Relaxed structures: amorphous SiO2/HfO2 with an oxide layer of 75% Dy and 25% P

Each slab has the added oxide between SiO2 below and HfO2 above. Learned potentials melted, quenched and relaxed it. DFT then relaxed only its middle, for up to 12 steps.

A slab (Dy6Hf24O110P2Si24), relaxed in r2SCAN:
166
Lattice="10.5 0 0 0 10.5 0 0 0 29" pbc="T T F"
O 3.696 0.195 5.008
O 1.957 2.213 5.045
O 0.95 10.071 5.094
O 6.264 9.827 5.208
O 7.103 7.134 5.381
O 8.821 9.131 5.391
Si 2.177 0.62 5.468
O 6.562 4.452 5.476
O 9.173 5.46 5.471
O 1.336 4.87 5.562
O 0.394 7.495 5.723
O 3.919 3.954 5.82
Si 7.304 8.705 5.836
Si 5.102 0.3 5.864
Si 2.313 3.588 5.912
Si 7.601 5.665 5.918
Si 10.387 9.056 5.879
O 5.554 1.892 5.984
Si 0.138 5.901 6.072
Si 5.445 3.518 6.278
O 2.238 0.575 7.076
O 4.855 10.169 7.348
O 6.982 8.707 7.449
O 10.259 9.547 7.421
O 2.057 3.175 7.459
O 7.612 5.646 7.54
O 0.058 5.784 7.687
O 5.776 3.847 7.868
Si 1.889 1.726 8.144
Si 5.565 8.991 8.214
O 4.657 7.613 8.254
O 0.335 1.472 8.54
O 2.679 5.971 8.528
Si 6.919 4.729 8.672
Si 10.296 10.442 8.75
Si 1.108 5.763 8.956
Si 3.889 6.725 9.329
O 2.892 1.518 9.354
O 8.856 0.014 9.487
O 0.949 9.666 9.635
O 5.791 9.461 9.711
O 7.903 4.216 9.793
O 5.181 5.733 9.809
O 0.616 7.048 9.822
O 1.151 4.454 9.916
O 3.036 7.881 10.259
Si 1.434 8.329 10.389
Si 3.226 1.625 10.942
Si 8.576 0.403 11.047
O 4.652 0.895 11.137
O 3.384 3.263 11.135
O 8.767 2.052 11.204
Si 5.611 10.124 11.165
Si 7.85 3.422 11.298
Si 2.04 4.233 11.305
O 7.112 0.056 11.575
O 6.303 3.289 11.557
O 2.892 5.593 11.648
O 2.074 1.086 11.87
O 9.767 10.336 11.942
Dy 5.112 4.989 12.006
O 1.044 8.471 11.98
O 5.024 9.016 12.185
O 1.069 3.768 12.447
O 8.567 4.279 12.458
O 6.468 6.777 12.847
Dy 0.289 1.75 12.89
Si 10.337 9.024 13.145
O 8.885 8.305 13.222
Dy 2.247 6.923 13.271
Si 5.536 8.02 13.357
O 4.229 7.22 13.928
Si 8.713 4.046 14.099
O 4.813 4.241 14.065
O 0.236 10.333 14.118
O 0.583 7.894 14.296
O 9.75 2.904 14.47
O 6.394 8.874 14.451
Hf 7.853 7.253 14.613
O 7.261 3.676 14.706
O 9.089 5.548 14.661
O 5.628 1.621 14.929
Si 5.735 3.205 14.962
O 2.388 5.643 15.039
Hf 4.411 5.669 15.649
O 6.207 6.483 15.633
Dy 0.426 6.264 15.832
O 8.992 7.978 16.136
Dy 0.215 9.69 16.216
Dy 5.872 10.396 16.154
O 4.346 8.685 16.318
O 5.146 3.753 16.418
O 1.917 7.828 16.529
O 2.303 10.206 16.769
P 2.939 8.842 16.977
O 10.082 0.785 17.738
O 4.121 6.115 17.659
O 4.513 0.78 17.769
O 7.14 1.195 17.845
O 10.055 6.066 17.799
O 6.929 9.029 17.755
O 7.273 3.599 18.091
Hf 5.422 2.612 18.215
O 0.591 3.301 18.157
O 3.185 3.412 18.235
Hf 8.732 7.773 18.245
O 0.005 8.726 18.212
O 7.049 6.486 18.276
Hf 5.39 7.724 18.287
Hf 8.943 2.42 18.354
O 3.375 8.616 18.447
P 1.882 3.022 18.949
Hf 3.591 5.376 19.543
Hf 10.475 10.233 19.515
Hf 3.618 10.436 19.534
Hf 6.988 10.444 19.509
O 1.965 1.645 19.614
O 5.317 4.14 19.607
Hf 7.229 5.015 19.578
Hf 0.116 5.392 19.581
O 9.066 4.003 19.712
O 8.611 9.253 19.749
O 5.346 9.286 19.753
O 1.861 6.502 19.918
O 8.806 1.344 19.989
O 5.379 1.436 20.023
O 8.928 6.583 20.027
O 5.118 6.686 20.021
O 1.811 9.765 19.976
O 1.822 4.059 20.095
O 0.076 0.265 21.663
O 3.572 0.265 21.661
O 7.077 0.266 21.662
O 0.077 5.514 21.66
O 3.58 5.516 21.662
O 7.082 5.515 21.658
O 0.08 2.793 21.86
O 3.581 2.793 21.862
O 7.083 2.794 21.859
O 0.08 8.043 21.856
O 3.58 8.044 21.856
O 7.079 8.043 21.853
Hf 1.829 1.681 22.147
Hf 5.332 1.683 22.146
Hf 8.83 1.681 22.148
Hf 1.83 6.932 22.143
Hf 5.329 6.932 22.141
Hf 8.829 6.931 22.141
Hf 0.08 4.267 23.248
Hf 3.581 4.267 23.248
Hf 7.083 4.271 23.246
Hf 0.078 9.518 23.246
Hf 3.578 9.519 23.246
Hf 7.078 9.516 23.245
O 1.827 0.313 23.62
O 5.326 0.314 23.618
O 8.828 0.314 23.622
O 1.831 5.562 23.616
O 5.332 5.564 23.615
O 8.83 5.566 23.619
O 1.829 3.121 23.675
O 5.333 3.123 23.672
O 8.831 3.124 23.672
O 1.829 8.372 23.668
O 5.329 8.372 23.669
O 8.827 8.373 23.665

A slab (Dy6Hf24O110P2Si24), relaxed in r2SCAN:
166
Lattice="10.5 0 0 0 10.5 0 0 0 29" pbc="T T F"
O 8.274 3.358 5.027
O 6.327 1.685 5.108
O 5.627 4.313 5.342
O 10.084 5.055 5.436
O 4.597 10.316 5.468
O 1.891 0.118 5.567
Si 6.782 3.162 5.599
O 0.167 2.249 5.741
Si 9.652 3.538 5.883
O 1.067 7.062 5.889
O 9.02 7.674 5.908
O 9.786 10.264 5.868
Si 5.993 0.391 6.036
O 7.184 9.766 5.97
O 3.271 8.268 6.108
O 3.303 5.57 6.183
Si 10.114 6.482 6.246
Si 3.222 9.884 6.188
Si 0.534 0.724 6.271
Si 8.67 9.215 6.399
Si 4.653 4.762 6.608
Si 2.508 6.942 6.6
O 6.888 3.154 7.227
O 4.352 3.371 7.444
O 9.363 3.619 7.466
O 5.704 0.952 7.56
O 5.41 5.811 7.574
O 3.261 10.345 7.74
O 9.987 6.098 7.838
O 0.81 0.624 7.9
Si 5.638 2.513 8.033
O 8.748 9.251 8.02
O 2.224 7.022 8.193
Si 9.175 4.836 8.505
O 6.569 7.898 8.518
Si 2.168 0.381 8.79
O 7.698 5.417 8.769
Si 6.348 6.304 8.774
Si 7.645 8.926 9.179
O 2.543 1.718 9.559
O 5.966 2.799 9.591
Si 2.242 7.787 9.629
O 1.936 9.387 9.604
O 6.733 10.175 9.736
O 9.946 4.624 9.886
O 2.633 4.325 10.233
O 3.694 7.196 10.159
O 5.846 5.998 10.276
O 8.424 8.338 10.495
Si 2.242 2.825 10.724
O 1.501 6.661 10.687
Si 2.945 5.842 10.816
Si 6.766 2.881 11.033
O 8.386 2.998 11.016
Si 6.037 0 11.171
O 0.673 2.752 11.156
Si 9.841 3.738 11.218
O 4.415 10.377 11.292
O 6.429 1.459 11.697
Si 5.576 5.601 11.82
O 3.316 2.288 11.874
O 6.115 4.052 11.949
O 1.774 0.224 11.954
Si 8.436 9.023 11.986
O 9.525 10.242 12.003
O 3.927 5.446 12.056
O 6.815 9.464 12.18
Si 3.306 0.639 12.269
O 0.761 8.377 12.501
O 9.982 4.525 12.619
Si 0.532 9.926 12.677
O 6.116 6.589 12.918
O 8.618 8.134 13.32
Dy 0.062 6.665 13.487
O 3.713 0.479 13.798
Dy 4.017 3.143 14.147
O 1.93 2.552 14.193
O 2.226 6.632 14.17
Dy 6.136 8.291 14.202
O 0.441 10.406 14.237
O 8.579 1.812 14.294
O 6.072 2.325 14.331
Dy 10.424 3.069 14.493
O 7.011 10.449 14.737
P 7.198 1.489 14.873
O 3.948 5.123 15.197
P 3.225 6.454 15.281
Dy 9.075 9.493 15.349
O 0.078 5.051 15.371
O 10.428 7.799 15.45
Dy 2.192 0.732 15.462
O 4.234 7.663 15.45
O 7.435 7.929 15.794
O 3.781 2.165 16.103
O 7.327 1.746 16.411
O 0.44 1.851 16.351
Hf 0.258 6.403 16.715
O 2.485 6.612 16.698
O 8.881 6.255 17.5
O 2.467 9.425 17.475
O 8.899 9.246 17.558
O 5.611 6.677 17.732
O 5.655 9.195 17.708
O 2.102 4.006 17.805
O 5.678 3.975 17.805
Hf 7.393 7.693 17.776
Hf 3.978 7.986 17.765
Hf 3.897 2.841 17.909
O 9.129 3.482 18.018
Hf 0.562 2.6 18.148
Hf 7.194 2.595 18.2
O 2.46 1.561 18.623
O 5.299 1.566 18.653
O 0.487 6.191 18.832
O 0.129 0.899 19.081
O 7.659 0.942 19.23
Hf 9.093 5.139 19.269
Hf 5.613 5.353 19.301
O 3.66 6.562 19.252
Hf 9.18 10.056 19.338
Hf 1.991 10.214 19.255
Hf 5.818 10.301 19.344
Hf 2.142 5.228 19.42
O 7.416 6.326 19.488
O 3.901 9.309 19.705
O 7.33 3.86 19.841
O 3.904 3.976 19.806
O 0.418 9.01 19.84
O 7.388 8.955 19.781
O 0.419 3.869 19.88
O 2.14 5.024 21.472
O 5.642 5.028 21.473
O 9.133 5.029 21.474
O 2.14 10.273 21.467
O 5.641 10.277 21.468
O 9.132 10.277 21.468
O 2.144 2.498 21.662
O 5.645 2.5 21.668
O 9.143 2.501 21.666
O 2.143 7.747 21.664
O 5.643 7.75 21.669
O 9.142 7.75 21.666
Hf 0.394 3.613 21.954
Hf 3.894 3.613 21.954
Hf 7.393 3.618 21.957
Hf 0.393 8.861 21.95
Hf 3.895 8.862 21.951
Hf 7.392 8.867 21.954
Hf 2.143 1.026 23.05
Hf 5.644 1.027 23.054
Hf 9.142 1.028 23.052
Hf 2.143 6.276 23.054
Hf 5.644 6.278 23.058
Hf 9.142 6.279 23.057
O 0.392 4.983 23.425
O 3.893 4.982 23.427
O 7.391 4.984 23.435
O 0.391 10.232 23.42
O 3.892 10.232 23.422
O 7.391 10.233 23.43
O 0.395 2.173 23.479
O 3.893 2.173 23.48
O 7.394 2.175 23.48
O 0.394 7.425 23.48
O 3.892 7.425 23.481
O 7.394 7.426 23.482

A slab (Dy6Hf24O110P2Si24), relaxed in r2SCAN:
166
Lattice="10.5 0 0 0 10.5 0 0 0 30" pbc="T T F"
O 10.432 10.447 5.279
O 2.629 0.649 5.379
O 0.204 5.222 5.377
O 7.85 9.579 5.402
O 2.8 4.302 5.496
O 0.784 2.546 5.557
O 5.471 4.987 5.608
O 8.093 5.905 5.567
O 9.876 7.841 5.73
O 6.049 7.687 5.761
O 5.212 10.276 5.776
Si 1.084 0.961 5.86
Si 1.238 4.073 5.958
Si 9.383 9.387 5.972
O 4.524 2.376 6.092
Si 6.55 6.152 6.075
Si 9.622 6.257 6.077
Si 4.026 0.804 6.248
Si 4.257 4.004 6.191
Si 6.425 9.243 6.16
O 1.032 0.646 7.448
O 1.184 4.244 7.57
O 9.28 9.691 7.577
O 4.113 4.438 7.749
O 6.723 6.075 7.669
O 9.85 6.064 7.696
O 3.598 0.367 7.781
O 6.734 9.429 7.762
Si 8.024 10.09 8.525
Si 2.177 0.593 8.57
O 7.815 1.216 8.616
Si 0.467 5.274 8.59
O 5.628 2.714 8.895
Si 6.296 6.466 9.12
Si 4.729 4.026 9.178
O 1.618 6.266 9.194
O 2.237 2.022 9.287
O 5.26 7.687 9.351
Si 6.861 2.025 9.725
O 1.906 10.019 9.746
O 10.381 4.396 9.805
O 5.633 5.185 9.822
O 7.68 6.764 9.891
O 8.107 9.528 10.049
O 3.602 3.877 10.325
O 7.712 3.229 10.442
Si 2.778 2.546 10.708
Si 1.885 6.729 10.731
O 6.189 1.061 10.843
Si 4.764 7.999 10.871
O 0.964 8.002 11.029
O 3.42 7.101 11.103
O 4.551 9.556 11.086
Si 1.221 9.587 11.157
Si 0.463 4.19 11.31
O 10.228 10.203 11.312
O 3.688 1.511 11.492
Si 7.506 6.902 11.473
Si 8.772 9.515 11.55
O 1.472 2.963 11.562
O 1.207 5.586 11.673
Si 4.941 0.504 11.771
Si 8.009 3.824 11.944
O 6.026 7.513 11.862
O 8.723 7.864 11.974
O 7.54 5.424 12.139
O 9.661 3.846 12.191
O 2.034 9.908 12.502
O 8.111 10.282 12.772
O 7.485 2.859 13.049
O 5.135 0.329 13.34
Dy 9.185 1.681 13.864
Dy 10.008 6.726 14.01
O 0.326 8.67 14.098
Si 1.377 9.866 14.05
O 1.27 5.298 14.215
O 0.818 0.843 14.374
O 8.601 4.984 14.491
Dy 6.589 9.607 14.514
Dy 6.536 5.974 14.723
O 7.98 7.739 14.762
O 7.6 0.999 15.042
O 5.138 7.632 15.002
O 2.624 9.585 15.098
O 2.773 3.464 15.262
P 1.973 4.748 15.443
Dy 3.39 1.225 15.647
O 5.427 4.444 15.788
O 9.497 2.567 16.056
O 2.672 5.939 16.181
Hf 3.679 8.149 16.249
Hf 8.998 4.608 16.335
O 9.998 6.503 16.252
O 0.784 4.326 16.428
O 4.796 9.954 16.412
O 7.478 9.64 16.638
O 5.122 2.119 16.726
O 7.496 5.98 16.776
Hf 8.393 7.759 16.844
Hf 7.979 1.349 16.914
P 5.647 3.537 16.971
O 7.214 3.325 17.148
O 2.242 1.38 17.586
Hf 0.642 2.665 17.835
O 2.204 8.07 17.81
O 9.709 1.03 18.01
O 4.692 7.907 18.042
Dy 1.003 6.206 18.072
Hf 5.94 9.604 18.097
O 5.059 4.111 18.286
O 9.674 4.201 18.331
O 9.8 7.927 18.362
O 1.956 4.095 18.63
O 7.24 8.072 18.611
O 7.137 0.72 18.684
O 4.262 10.137 19.31
Hf 2.659 0.881 19.549
Hf 3.255 8.203 19.503
Hf 3.606 4.362 19.691
O 2.822 6.254 19.804
Hf 9.016 0.852 19.87
O 0.768 2.002 19.852
Hf 8.721 7.791 19.975
Hf 8.98 4.504 20.142
O 1.71 9.621 20.078
O 10.418 6.066 20.157
O 8.411 2.589 20.323
O 3.353 2.528 20.377
O 7.684 6.045 20.437
O 8.127 9.643 20.525
O 4.869 8.06 21.366
O 4.869 4.76 21.523
O 10.201 0.649 21.692
O 10.295 4.18 21.696
O 2.25 7.866 21.74
O 10.189 7.964 21.707
O 5.061 0.9 21.797
O 2.327 4.404 21.799
O 2.267 0.748 21.886
Hf 1.427 2.611 22.027
Hf 1.22 6.066 22.046
Hf 6.253 9.561 22.033
O 7.522 4.104 22.089
Hf 1.138 9.562 22.11
Hf 6.463 5.931 22.216
O 7.498 7.956 22.26
O 7.572 0.472 22.685
Hf 6.374 2.409 23.175
Hf 3.737 7.839 23.154
Hf 9.101 4.29 23.273
Hf 3.856 4.54 23.308
Hf 9.159 7.631 23.311
Hf 3.789 0.652 23.407
Hf 9.334 0.952 23.406
O 3.013 2.616 23.477
O 0.097 2.615 23.553
O 10.407 6.042 23.615
O 2.593 6.157 23.644
O 5.085 6.368 23.591
O 5.032 9.375 23.603
O 7.967 5.982 23.734
O 2.482 9.499 23.716
O 10.005 9.527 23.759
O 8.184 2.562 24.115
O 5.545 3.895 24.095
O 5.314 1.343 24.415

A slab (Dy6Hf24O110P2Si24), relaxed in r2SCAN:
166
Lattice="10.5 0 0 0 10.5 0 0 0 30" pbc="T T F"
O 8.019 7.15 5.431
O 6.321 9.27 5.537
O 5.318 6.712 5.683
O 4.869 4.063 5.824
O 8.17 0.663 5.887
Si 6.573 7.713 6.009
O 5.598 1.404 6.059
O 0.346 6.641 6.079
O 3.066 2.214 6.237
Si 6.651 0.181 6.323
O 2.818 5.676 6.33
Si 4.449 5.534 6.424
O 0.367 1.914 6.475
Si 9.285 6.987 6.47
Si 4.62 2.615 6.556
O 8.524 3.012 6.656
Si 9.27 1.555 6.752
O 1.88 10.378 6.802
Si 1.857 1.486 7.034
Si 1.638 6.504 7.08
O 9.398 8.479 7.122
O 8.886 5.684 7.352
O 2.342 7.92 7.4
O 6.735 7.722 7.629
Si 8.494 4.187 7.768
O 6.513 10.289 7.921
O 4.791 5.529 8.019
Si 1.972 9.331 8.035
O 9.37 0.597 8.075
O 4.869 2.918 8.158
Si 9.541 9.507 8.378
O 7.057 4.287 8.469
O 1.124 5.967 8.547
O 2.27 1.735 8.621
Si 6.81 8.898 8.739
O 9.59 3.572 8.796
Si 5.484 4.293 8.813
O 0.569 9.319 8.871
O 3.149 9.835 9.027
O 8.364 8.955 9.377
Si 2.91 0.77 9.769
O 5.876 8.703 10.006
Si 1.258 5.947 10.165
O 4.32 1.39 10.263
O 5.004 4.145 10.327
Si 9.765 3.801 10.425
O 10.173 5.485 10.608
O 2.241 4.855 10.784
O 1.716 7.357 10.817
O 1.824 0.593 10.909
O 0.557 3.016 10.978
Si 4.629 2.742 11.116
O 8.438 3.329 11.209
Dy 9.236 7.709 11.493
Si 5.851 8.389 11.625
O 10.206 9.533 11.603
Si 1.847 3.626 11.795
O 7.039 7.316 11.898
O 4.3 7.956 11.86
O 5.946 2.536 11.965
O 3.271 2.902 11.975
Si 1.02 10.321 12.103
Si 2.696 7.768 12.188
O 6.415 9.807 12.322
Si 7.436 2.9 12.474
O 2.112 9.204 12.638
O 7.79 1.353 13.011
O 0.752 0.838 13.284
O 1.321 3.961 13.255
O 2.321 6.725 13.317
O 9.4 7.042 13.445
O 7.465 4.09 13.511
P 6.874 0.184 13.56
Dy 7.437 6.208 13.991
O 5.621 0.681 14.238
O 5.747 7.504 14.452
O 7.787 9.895 14.491
Dy 0.73 7.107 14.721
Si 1.483 3.996 14.865
O 3.028 4.272 15.348
Dy 0.73 0.596 15.368
O 0.422 5.075 15.421
O 1.015 2.692 15.666
Si 5.163 8.031 15.828
O 3.779 8.926 15.87
O 0.782 8.977 15.887
O 8.073 5.976 16.091
Dy 4.732 0.427 16.291
O 9.382 1.06 16.337
O 2.171 6.935 16.525
O 6.128 9.129 16.599
Hf 8.013 10.202 16.634
O 4.953 6.736 16.831
O 2.579 0.56 16.888
O 6.688 1.29 16.883
Hf 3.154 5.367 16.97
Dy 9.998 3.431 17.169
O 8.671 8.115 17.275
Hf 2.158 8.768 17.324
P 8.529 6.599 17.402
O 9.758 5.833 17.913
O 1.636 4.748 18.11
O 7.416 6.243 18.506
O 0.969 10.024 18.517
O 4.776 0.679 18.59
O 0.524 2.337 18.592
O 4.415 5.139 18.568
O 7.94 10.487 18.649
O 8.159 3.215 18.664
Hf 2.072 1.291 18.758
O 3.927 8.387 18.781
Hf 6.703 1.612 18.892
Hf 5.433 6.914 18.869
O 1.387 7.595 19.15
Hf 0.881 5.753 19.622
O 3.18 2.636 19.707
O 6.164 8.412 20.017
O 6.071 3.172 20.085
Hf 7.73 4.587 20.055
Hf 4.557 9.831 20.07
O 9.466 8.043 20.21
Hf 4.226 4.096 20.269
Hf 0.594 9.194 20.26
Hf 8.009 9.323 20.277
O 2.598 0.002 20.509
O 9.568 5.293 20.574
O 6.001 5.696 20.579
O 9.635 0.092 20.7
O 6.283 0.401 20.651
O 2.624 5.492 20.662
O 0.865 4.316 22.295
O 4.361 4.318 22.298
O 7.87 4.32 22.297
O 0.861 9.567 22.29
O 4.37 9.568 22.291
O 7.865 9.57 22.29
O 0.869 1.595 22.478
O 4.364 1.596 22.484
O 7.866 1.595 22.484
O 0.866 6.842 22.488
O 4.365 6.844 22.486
O 7.864 6.844 22.486
Hf 2.615 0.478 22.769
Hf 6.115 0.479 22.772
Hf 9.617 0.476 22.771
Hf 2.615 5.725 22.78
Hf 6.114 5.728 22.777
Hf 9.615 5.726 22.78
Hf 0.868 3.06 23.876
Hf 4.364 3.061 23.879
Hf 7.868 3.061 23.877
Hf 0.865 8.311 23.875
Hf 4.366 8.313 23.875
Hf 7.865 8.316 23.875
O 6.115 4.354 24.248
O 2.613 9.602 24.237
O 6.117 9.607 24.247
O 9.614 9.605 24.245
O 2.615 1.908 24.304
O 6.115 1.914 24.3
O 9.619 1.911 24.297
O 2.611 4.351 24.254
O 9.62 4.354 24.255
O 2.617 7.162 24.306
O 6.114 7.165 24.304
O 9.613 7.164 24.303

A slab (Dy6Hf24O110P2Si24), relaxed in r2SCAN:
166
Lattice="10.5 0 0 0 10.5 0 0 0 30" pbc="T T F"
O 5.676 0.878 5.344
O 5.989 3.707 5.476
O 4.788 8.552 5.56
O 7.83 5.786 5.751
O 5.156 6.067 6.106
Si 5.959 2.256 6.226
O -0.001 6.681 6.199
O 2.629 6.923 6.238
Si 5.198 10.013 6.163
Si 6.423 5.077 6.252
Si 4.192 7.309 6.466
O 2.158 2.069 6.62
O 1.403 4.589 6.615
Si 8.938 6.659 6.606
O 8.448 8.192 6.599
O 8.978 0.225 6.834
O 7.445 2.252 6.849
O 3.774 10.405 6.832
Si 1.363 6.176 6.939
O 10.113 2.678 7.142
O 6.44 9.789 7.184
O 4.737 2.256 7.326
Si 1.163 3.161 7.302
Si 3.377 1.341 7.416
Si 8.837 1.728 7.446
Si 8.029 9.513 7.392
O 6.666 4.734 7.846
O 8.926 6.031 8.117
O 4.245 7.67 8.063
O 1.363 6.406 8.566
O 6.693 7.176 8.687
Si 7.486 5.762 8.8
O 2.813 1.052 8.913
O 1.645 3.34 8.857
O 8.263 9.516 9.002
O 8.643 1.626 9.054
Si 5.213 7.354 9.304
Si 2.299 2.261 9.873
Si 8.323 0.304 10.012
Si 1.04 6.656 10.113
O 4.75 6.075 10.185
O 5.271 8.59 10.327
O 7.735 5.441 10.357
O 0.626 8.209 10.373
O 3.439 3.122 10.614
O 10.354 5.675 10.607
O 6.975 0.697 10.828
O 1.37 1.622 11.03
O 2.301 6.284 11.06
O 9.441 10.247 11.072
Si 8.935 6.01 11.31
Si 3.822 6.145 11.511
Si 10.067 8.789 11.477
O 8.919 7.615 11.569
Si 5.25 8.762 11.934
Si 5.998 0.943 12.118
O 5.343 2.428 12.116
Si 3.95 3.233 12.15
O 4.788 10.323 12.101
O 4.102 4.844 12.435
O 4.209 7.498 12.43
Si 1.221 2.088 12.581
O 0.167 3.306 12.569
O 8.788 5.173 12.68
O 6.576 8.562 12.786
O 0.359 8.958 12.886
O 2.726 2.617 13.089
O 6.831 0.829 13.488
O 0.674 0.946 13.54
Si 9.812 4.269 13.536
O 0.466 5.325 14.092
Si 0.109 10.017 14.118
O 9.055 9.966 14.459
Hf 7.085 9.467 14.572
O 9.019 3.475 14.676
O 5.057 3.098 14.817
Dy 4.088 7.303 14.919
Dy 7.003 2.415 15.125
O 1.772 7.247 15.148
O 5.092 9.136 15.085
O 2.73 5.03 15.197
P 1.375 5.773 15.268
O 0.982 9.839 15.49
O 7.482 7.771 15.673
Hf 3.395 3.031 15.812
O 5.616 6.047 15.969
O 6.94 0.367 16.101
O 1.372 2.706 16.123
O 3.401 1.083 16.363
O 8.039 5.502 16.615
O 0.583 5.612 16.557
P 7.024 6.594 16.558
Hf 1.388 0.734 16.84
Dy 9.845 3.594 16.816
O 3.726 7.762 17.054
O 7.693 2.674 17.239
Dy 4.75 9.918 17.194
O 10.032 1.365 17.267
O 4.026 3.791 17.539
Dy 1.54 7.664 17.645
Hf 8.235 0.475 17.785
O 6.485 7.138 17.918
Hf 4.557 5.964 17.966
O 2.114 9.85 18.238
O 9.477 9.431 18.349
O 2.568 5.811 18.383
O 6.536 9.965 18.497
O 9.391 4.202 18.839
O 6.017 4.811 18.909
O 4.388 0.825 18.971
Hf 7.465 3.381 19.196
Hf 4.034 2.877 19.355
O 8.009 1.414 19.526
O 0.71 7.1 19.74
O 2.29 1.984 19.755
O 4.393 6.881 19.812
O 5.842 2.428 20.143
O 8.606 7.115 20.087
Hf 2.645 0.109 20.175
Hf 9.596 8.868 20.192
Hf 6.154 0.38 20.25
Hf 9.78 5.491 20.302
Hf 2.566 5.957 20.402
Dy 6.519 6.492 20.367
O 3.871 4.382 20.678
O 7.906 4.614 20.841
O 0.913 9.671 20.81
O 1.017 4.673 20.855
O 7.823 9.591 20.871
O 4.416 9.797 20.881
O 2.646 0.509 22.482
O 6.146 0.512 22.482
O 9.638 0.514 22.483
O 2.647 5.759 22.481
O 6.144 5.762 22.48
O 9.638 5.763 22.481
O 2.65 3.233 22.673
O 6.151 3.235 22.678
O 9.65 3.237 22.679
O 2.651 8.483 22.674
O 6.151 8.486 22.679
O 9.649 8.488 22.679
Hf 0.9 4.349 22.965
Hf 4.4 4.351 22.965
Hf 7.899 4.353 22.968
Hf 0.901 9.6 22.966
Hf 4.401 9.6 22.967
Hf 7.899 9.603 22.97
Hf 2.65 1.764 24.065
Hf 6.15 1.765 24.068
Hf 9.649 1.767 24.068
Hf 2.651 7.013 24.064
Hf 6.15 7.013 24.067
Hf 9.649 7.016 24.067
O 0.897 0.47 24.435
O 4.401 0.47 24.438
O 7.895 0.474 24.442
O 0.897 5.72 24.433
O 4.4 5.719 24.437
O 7.895 5.723 24.44
O 0.903 2.912 24.492
O 4.398 2.912 24.492
O 7.901 2.915 24.494
O 0.903 8.161 24.491
O 4.4 8.161 24.492
O 7.901 8.164 24.494
